Relaxed surfaces of HfTi2N4 (Cmcm)

Miller indices refer to the conventional cell with roughly a = 2.9 Å, b = 9.7 Å, c = 9.9 Å. A slab's termination, or an adsorbate's site, needn't be the most stable one. Unless it was free, the lattice is the bulk crystal's, which may come from another functional.

A (001) slab (8 Hf, 32 N and 16 Ti atoms), relaxed in PBEsol:
56
Lattice="2.9498 0 0 0 9.6905 0 0 0 34.7847" pbc="T T F"
N 1.475 0.317 7.44
Hf 0 8.754 7.935
N 1.475 7.226 8.63
N 0 2.62 8.831
Ti 1.475 1.454 9.043
Ti 0 6.154 9.505
N 0 9.59 9.845
N 1.475 4.892 10.113
Ti 0 3.501 10.529
Ti 1.475 8.538 10.744
N 1.475 2.179 11.107
N 0 7.106 11.131
Hf 0 1.212 12.439
Hf 1.475 5.885 12.428
N 1.475 9.326 12.42
N 0 4.395 12.471
N 1.475 2.244 13.744
N 0 7.078 13.72
Ti 0 3.585 14.226
Ti 1.475 8.379 14.237
N 1.475 4.845 14.934
N 0 9.676 14.918
Ti 1.475 1.267 15.612
Ti 0 6.111 15.618
N 0 2.59 16.113
N 1.475 7.455 16.089
N 1.475 0.406 17.397
Hf 1.475 3.72 17.39
N 0 5.251 17.388
Hf 0 8.565 17.395
N 0 2.61 18.696
N 1.475 7.435 18.671
Ti 1.475 1.266 19.166
Ti 0 6.113 19.173
N 0 0 19.85
N 1.475 4.83 19.867
Ti 0 3.534 20.548
Ti 1.475 8.431 20.559
N 0 7.089 21.041
N 1.475 2.233 21.064
Hf 1.475 6.057 22.345
N 1.475 9.241 22.313
Hf 0 1.039 22.357
N 0 4.481 22.364
N 1.475 2.261 23.654
N 0 7.025 23.678
Ti 0 3.693 24.041
Ti 1.475 8.346 24.256
N 0 0.046 24.672
N 1.475 4.745 24.94
Ti 1.475 1.309 25.28
Ti 0 6.299 25.741
N 1.475 7.466 25.954
N 0 2.381 26.155
Hf 1.475 3.909 26.85
N 0 5.162 27.345

A (001) slab (4 Hf, 16 N and 8 Ti atoms), relaxed in PBEsol with the first 14 atoms held:
28
Lattice="2.9498 0 0 1.4749 4.8453 0 0 0 33.4949" pbc="T T F"
Hf 2.95 1.121 12.446
N 2.95 4.435 12.446
N 1.475 2.24 13.736
Ti 2.95 3.569 14.224
N 0 0 14.919
Ti 1.475 1.276 15.615
N 2.95 2.606 16.103
N 1.475 0.41 17.392
Hf 1.475 3.725 17.392
N 2.95 2.606 18.682
Ti 1.475 1.276 19.17
N 0 0 19.865
Ti 2.95 3.569 20.561
N 1.475 2.24 21.049
N 1.475 0.428 7.511
Hf 1.475 3.968 7.946
N 2.95 2.608 8.732
Ti 1.475 1.31 9.225
N 1.475 4.808 9.901
Ti 2.95 3.562 10.735
N 1.475 2.201 11.138
N 2.95 4.423 22.308
Hf 2.95 1.11 22.361
N 1.475 2.245 23.604
Ti 2.95 3.633 24.214
N 2.95 0.053 24.698
Ti 1.475 1.431 25.334
N 2.95 2.515 25.852

A (023) slab (16 Hf, 64 N and 32 Ti atoms), relaxed in PBEsol:
112
Lattice="5.8996 0 0 1.4749 17.5826 0 0 0 25.9042" pbc="T T F"
N 1.492 14.466 7.788
N 2.945 17.25 7.801
N 5.912 17.241 7.804
N 2.948 2.362 8.012
N 5.903 2.381 7.981
N 2.95 5.261 8.388
N 5.903 5.268 8.387
Ti 2.956 0.553 8.649
Ti 5.901 0.615 8.638
Ti 2.846 15.598 8.683
Ti 6.03 15.571 8.668
Hf 1.477 3.525 8.81
Hf 4.424 3.512 8.811
Ti 1.475 6.497 8.79
Ti 4.426 6.473 8.783
N 2.955 8.06 8.821
N 5.9 8.063 8.815
Hf 1.481 12.751 8.936
N 2.923 10.87 9.024
N 5.936 10.869 9.05
Ti 4.427 9.331 9.131
Ti 1.48 9.427 9.133
Hf 4.433 12.29 9.452
N 3.021 13.768 9.827
N 5.835 13.764 9.802
N 1.484 16.291 9.873
N 4.424 16.272 9.859
N 1.473 1.19 10.243
N 4.427 1.188 10.235
N 5.901 3.742 10.55
N 2.949 3.742 10.552
N 1.474 6.3 10.677
N 4.427 6.291 10.68
N 1.477 9.241 11.048
N 4.426 9.205 11.052
Ti 2.945 1.896 11.359
Ti 5.9 1.891 11.365
N 4.421 11.997 11.494
Hf 2.962 16.499 11.542
Hf 5.882 16.524 11.478
Hf 2.955 7.532 11.592
Hf 5.896 7.538 11.594
Ti 2.93 10.587 11.603
Ti 5.933 10.6 11.593
N 1.481 12.023 11.597
Ti 1.475 4.513 11.693
Ti 4.427 4.513 11.692
Ti 2.903 13.494 11.73
Ti 5.926 13.537 11.773
N 1.462 14.873 12.075
N 4.446 14.887 12.103
N 2.962 0.143 12.492
N 5.888 0.138 12.486
N 1.476 2.719 12.671
N 4.425 2.724 12.667
N 2.949 5.23 12.951
N 5.9 5.227 12.953
N 1.474 7.738 13.233
N 4.424 7.733 13.237
N 2.962 10.319 13.418
N 5.888 10.314 13.412
N 2.963 13.167 13.829
N 5.879 13.153 13.801
Ti 4.399 14.502 14.131
Ti 1.475 5.944 14.211
Ti 4.423 5.944 14.212
Ti 1.522 14.545 14.174
Hf 2.954 2.919 14.31
Hf 5.894 2.925 14.312
N 2.944 16.016 14.307
Ti 4.391 17.44 14.311
Ti 1.495 17.452 14.301
Hf 1.463 11.54 14.362
Hf 4.443 11.516 14.426
N 5.903 16.042 14.41
Ti 2.949 8.566 14.539
Ti 5.904 8.561 14.545
N 1.473 1.216 14.856
N 4.423 1.251 14.853
N 1.476 4.157 15.227
N 4.422 4.166 15.224
N 2.948 6.715 15.355
N 5.901 6.715 15.352
N 1.477 9.267 15.661
N 4.422 9.269 15.669
N 2.941 11.748 16.032
N 5.901 11.767 16.045
N 1.403 14.272 16.077
N 4.49 14.276 16.102
Hf 5.891 15.75 16.452
Ti 1.47 1.03 16.771
Ti 4.423 1.126 16.774
N 1.502 17.17 16.881
N 4.388 17.17 16.854
Hf 2.944 15.288 16.969
N 2.949 2.393 17.089
N 5.894 2.397 17.083
Ti 1.474 3.96 17.114
Ti 4.423 3.984 17.121
Hf 1.473 6.932 17.095
Hf 4.426 6.945 17.093
Ti 1.579 12.442 17.221
Ti 4.294 12.469 17.236
Ti 2.949 9.842 17.266
Ti 5.893 9.904 17.255
N 2.946 5.189 17.517
N 5.9 5.196 17.516
N 2.947 8.076 17.923
N 5.901 8.095 17.892
N 1.48 10.79 18.103
N 4.412 10.798 18.1
N 2.933 13.573 18.116

A (130) slab (10 Hf, 40 N and 20 Ti atoms), relaxed in PBEsol:
70
Lattice="6.5616 0 0 0 9.8923 0 0 0 25.3382" pbc="T T F"
N 3.934 7.419 7.384
Hf 1.863 7.419 7.814
N 6.528 6.113 7.991
N 6.528 8.726 7.991
Ti 4.468 5.724 8.178
Ti 4.468 9.114 8.178
N 2.542 5.173 8.363
N 2.542 9.666 8.363
Ti 0.573 0.56 8.626
Ti 0.573 4.387 8.626
N 5.193 1.087 8.745
N 5.193 3.859 8.745
N 1.444 2.473 8.88
Hf 3.574 2.473 9.086
Hf 6.303 7.419 9.746
N 1.881 7.419 9.808
N 4.495 6.148 10.092
N 4.495 8.69 10.092
Ti 2.547 5.623 10.272
Ti 2.547 9.215 10.272
N 0.612 0.072 10.491
N 0.612 4.875 10.491
Ti 5.21 0.686 10.738
Ti 5.21 4.26 10.738
N 3.258 1.209 10.882
N 3.258 3.737 10.882
Hf 1.413 2.473 11.112
N 5.855 2.473 11.257
N 6.451 7.419 11.872
Hf 4.313 7.419 11.965
N 2.517 6.128 12.3
N 2.517 8.71 12.3
Ti 0.564 5.664 12.46
Ti 0.564 9.174 12.46
N 5.167 0 12.669
N 5.167 4.946 12.669
Ti 3.208 0.718 12.878
Ti 3.208 4.228 12.878
N 1.255 1.182 13.038
N 1.255 3.764 13.038
Hf 6.02 2.473 13.373
N 3.882 2.473 13.466
N 4.478 7.419 14.081
Hf 2.359 7.419 14.226
N 0.514 6.155 14.456
N 0.514 8.683 14.456
Ti 5.123 5.632 14.6
Ti 5.123 9.206 14.6
N 3.159 5.018 14.848
N 3.159 9.821 14.848
Ti 1.224 0.677 15.066
Ti 1.224 4.269 15.066
N 5.838 1.202 15.246
N 5.838 3.744 15.246
N 1.891 2.473 15.531
Hf 4.03 2.473 15.592
Hf 0.197 7.419 16.252
N 2.328 7.419 16.458
N 5.14 6.033 16.593
N 5.14 8.805 16.593
Ti 3.199 5.506 16.712
Ti 3.199 9.333 16.712
N 1.23 0.227 16.975
N 1.23 4.72 16.975
Ti 5.865 0.778 17.161
Ti 5.865 4.168 17.161
N 3.805 1.167 17.347
N 3.805 3.78 17.347
Hf 1.908 2.473 17.525
N 6.399 2.473 17.954

A (011) slab (6 Hf, 24 N and 12 Ti atoms), relaxed in PBEsol:
42
Lattice="2.9498 0 0 0 13.8479 0 0 0 25.9694" pbc="T T F"
N 0 1.284 7.548
Ti 0 13.461 8.418
N 0 4.095 8.467
Hf 1.475 2.352 8.606
N 0 11.605 8.571
Ti 1.475 5.28 9.089
N 0 6.742 9.533
N 1.475 13.791 9.641
Ti 1.475 8.096 10.079
Hf 1.475 11.206 10.055
N 0 9.462 10.236
N 0 2.238 10.363
N 1.475 4.693 10.89
Ti 0 0.258 11.112
N 0 12.166 11.462
Ti 1.475 2.831 11.607
Hf 0 5.819 11.923
N 1.475 7.543 11.901
N 1.475 0.818 12.335
Ti 0 8.802 12.74
N 0 3.248 12.985
N 1.475 10.172 12.985
Ti 0 11.542 13.229
N 1.475 5.678 13.634
Hf 0 0.677 14.047
N 1.475 12.801 14.069
Ti 1.475 3.665 14.363
N 0 8.177 14.508
Ti 0 6.238 14.858
N 1.475 1.803 15.08
N 0 4.258 15.606
N 0 10.881 15.734
Hf 1.475 9.137 15.915
Ti 1.475 12.247 15.89
N 1.475 6.553 16.329
N 0 13.602 16.436
Ti 1.475 1.215 16.881
Hf 1.475 4.144 17.363
N 0 8.739 17.399
N 0 2.401 17.503
Ti 0 6.883 17.552
N 0 5.211 18.422
